Relaxed surfaces of Si2Mn7B6 (Pmmn)

Miller indices refer to the conventional cell with roughly a = 2.9 Å, b = 3.0 Å, c = 30.5 Å. A slab's termination, or an adsorbate's site, needn't be the most stable one. Unless it was free, the lattice is the bulk crystal's, which may come from another functional.

A (001) slab with Mn2Si4 beyond the crystal's formula (B12Mn16Si8, net moment 17.2 μB), relaxed in r2SCAN:
36
Lattice="2.9316 0 0 0 2.9718 0 0 0 51.183" pbc="T T F"
Si 1.466 1.486 7.068
Mn 0 0 8.536
Si 1.466 1.486 9.617
Si 0 0 11.008
Mn 1.466 1.486 12.129
Si 0 0 13.499
Mn 1.466 1.486 14.945
B 0 0 15.567
B 1.466 0 16.552
Mn 0 1.486 17.149
Mn 1.466 0 18.77
B 0 1.486 19.346
B 1.466 1.486 20.393
Mn 0 0 20.965
Mn 1.466 1.486 22.583
B 0 0 23.161
B 1.466 0 24.206
Mn 0 1.486 24.784
Mn 1.466 0 26.399
B 0 1.486 26.977
B 1.466 1.486 28.022
Mn 0 0 28.6
Mn 1.466 1.486 30.217
B 0 0 30.79
B 1.466 0 31.837
Mn 0 1.486 32.413
Mn 1.466 0 34.034
B 0 1.486 34.631
B 1.466 1.486 35.616
Mn 0 0 36.237
Si 1.466 1.486 37.684
Mn 0 0 39.054
Si 1.466 1.486 40.175
Si 0 0 41.566
Mn 1.466 1.486 42.647
Si 0 0 44.115

A (001) slab with Si2 beyond the crystal's formula (B24Mn28Si10, net moment 34.6 μB), relaxed in r2SCAN:
62
Lattice="2.9316 0 0 0 5.9436 0 0 0 46.1993" pbc="T T F"
Si 1.466 4.457 7.146
Si 0 0.066 8.461
Si 0 2.905 8.461
Mn 1.466 1.486 9.676
Mn 1.466 4.457 9.679
Si 0 0.018 10.963
Si 0 2.953 10.963
Mn 1.466 4.457 12.437
Mn 1.466 1.486 12.456
B 0 0 13.058
B 0 2.971 13.058
B 1.466 0.001 14.054
B 1.466 2.97 14.054
Mn 0 1.486 14.655
Mn 0 4.458 14.65
Mn 1.466 0 16.273
Mn 1.466 2.971 16.273
B 0 4.457 16.85
B 0 1.486 16.851
B 1.466 1.486 17.899
B 1.466 4.458 17.898
Mn 0 -0.001 18.472
Mn 0 2.972 18.472
Mn 1.466 1.486 20.09
Mn 1.466 4.458 20.09
B 0 0 20.668
B 0 2.972 20.668
B 1.466 0 21.713
B 1.466 2.972 21.713
Mn 0 1.486 22.292
Mn 0 4.458 22.292
Mn 1.466 0 23.908
Mn 1.466 2.972 23.908
B 0 1.486 24.486
B 0 4.458 24.486
B 1.466 1.486 25.531
B 1.466 4.458 25.531
Mn 0 0 26.109
Mn 0 2.972 26.109
Mn 1.466 1.486 27.727
Mn 1.466 4.457 27.727
B 0 0 28.301
B 0 2.972 28.302
B 1.466 0 29.349
B 1.466 2.972 29.349
Mn 0 1.486 29.926
Mn 0 4.458 29.926
Mn 1.466 0 31.545
Mn 1.466 2.972 31.549
B 0 1.485 32.145
B 0 4.459 32.145
B 1.466 1.486 33.141
B 1.466 4.458 33.141
Mn 0 0 33.743
Mn 0 2.972 33.762
Si 1.466 1.468 35.236
Si 1.466 4.476 35.236
Mn 0 0 36.523
Mn 0 2.972 36.52
Si 1.466 1.42 37.739
Si 1.466 4.525 37.739
Si 0 2.972 39.054
